Relaxed surfaces of BiSe2GeI (C2/m)

Miller indices refer to the conventional cell with roughly a = 13.8 Å, b = 4.1 Å, c = 10.8 Å, beta = 90.5°. A slab's termination, or an adsorbate's site, needn't be the most stable one. Unless it was free, the lattice is the bulk crystal's, which may come from another functional.

A (10-1) slab (6 Bi, 6 Ge, 6 I and 12 Se atoms), relaxed in r2SCAN+D4 with the first 10 atoms held:
30
Lattice="4.1787 0 0 0 17.7347 0 0 0 25.93" pbc="T T F"
Se 2.089 7.854 11.341
Se 0 3.931 11.706
I 0 17.617 12.492
Ge 2.089 9.985 12.705
Bi 0 6.553 12.965
Bi 2.089 15.42 12.965
Ge 2.089 3.12 13.225
I 0 13.223 13.438
Se 0 9.174 14.224
Se 2.089 5.251 14.589
Se 0 13.206 7.404
Se 2.089 9.627 7.671
I 2.089 5.64 8.211
Ge 0 15.416 8.583
Bi 2.089 12.022 8.975
I 2.089 1.237 9.122
Bi 0 3.524 9.051
Ge 0 8.785 9.134
Se 2.089 14.935 10.103
Se 0 10.741 10.752
Se 0 2.364 15.178
Se 2.089 15.905 15.827
Ge 0 4.321 16.796
I 2.089 11.868 16.808
Bi 0 9.581 16.879
Bi 2.089 1.084 16.955
Ge 0 15.424 17.347
I 2.089 7.465 17.719
Se 2.089 3.478 18.259
Se 0 17.634 18.526

A (40-1) slab (8 Bi, 8 Ge, 8 I and 16 Se atoms), relaxed in r2SCAN+D4 with the first 20 atoms held:
40
Lattice="4.1787 0 0 2.0894 22.3981 0 0 0 29.5651" pbc="T T F"
Se 2.089 15.283 12.2
I 4.179 5.829 12.569
Bi 2.089 12.401 12.593
I 4.179 18.973 12.616
Se 2.089 9.519 12.985
Ge 2.089 2.722 13.74
Se 2.089 0.192 13.776
Bi 2.089 17.399 14.22
Ge 4.179 9.679 14.7
Se 4.179 12.208 14.665
Se 4.179 2.882 15.455
Bi 0 0 15.848
I 4.179 15.826 15.825
I 2.089 6.572 15.871
Se 2.089 19.516 16.24
Se 2.089 10.19 17.031
Ge 2.089 12.72 16.996
Bi 4.179 4.999 17.476
Se 4.179 22.206 17.92
Ge 4.179 19.676 17.955
Se 4.18 2.435 7.471
Ge 4.179 4.899 7.461
Se 2.09 5.149 9.085
I 4.179 8.832 9.159
Bi 2.092 2.082 9.479
Se 4.181 21.772 9.777
Se 4.179 12.572 10.591
Ge 4.179 15.056 10.581
Bi 2.089 7.312 10.836
Ge 2.093 22.02 11.462
Se 4.18 2.166 11.589
Se 4.177 12.969 18.815
Bi 4.178 10.017 19.173
I 2.09 3.628 19.292
I 2.086 16.7 19.377
Se 4.178 7.203 19.508
Bi 4.175 14.851 20.705
Ge 2.089 7.387 21.139
Se 2.089 9.867 21.189
I 2.086 13.574 22.592

A (20-1) slab (6 Bi, 6 Ge, 6 I and 12 Se atoms), relaxed in r2SCAN+D4 with the first 15 atoms held:
30
Lattice="4.1787 0 0 2.0894 12.8208 0 0 0 31.7851" pbc="T T F"
Bi 4.179 4.422 12.029
Se 2.089 9.555 12.917
I 2.089 2.493 13.181
Ge 2.089 12.011 13.525
Se 4.179 5.956 14.52
Bi 4.179 8.843 14.872
Se 4.179 11.73 15.224
Ge 2.089 5.675 16.22
I 4.179 2.373 16.564
Se 2.089 8.131 16.828
Bi 2.089 0.444 17.716
Se 4.179 5.578 18.604
I 2.089 11.336 18.868
Ge 4.179 8.034 19.212
Se 2.089 1.979 20.207
Se 2.089 0.552 7.466
Ge 2.089 2.981 8.036
Se 2.089 9.917 8.79
Bi 2.089 12.605 9.307
Se 4.178 2.858 9.654
Ge 4.178 9.618 10.44
I 2.089 6.324 10.794
Se 4.179 11.999 11.362
Bi 2.089 4.817 20.606
Se 2.09 7.747 21.049
Ge 4.179 1.76 21.837
Se 4.179 4.132 22.523
I 4.179 11.234 22.524
Bi 2.09 9.1 23.343
I 4.179 7.379 24.836
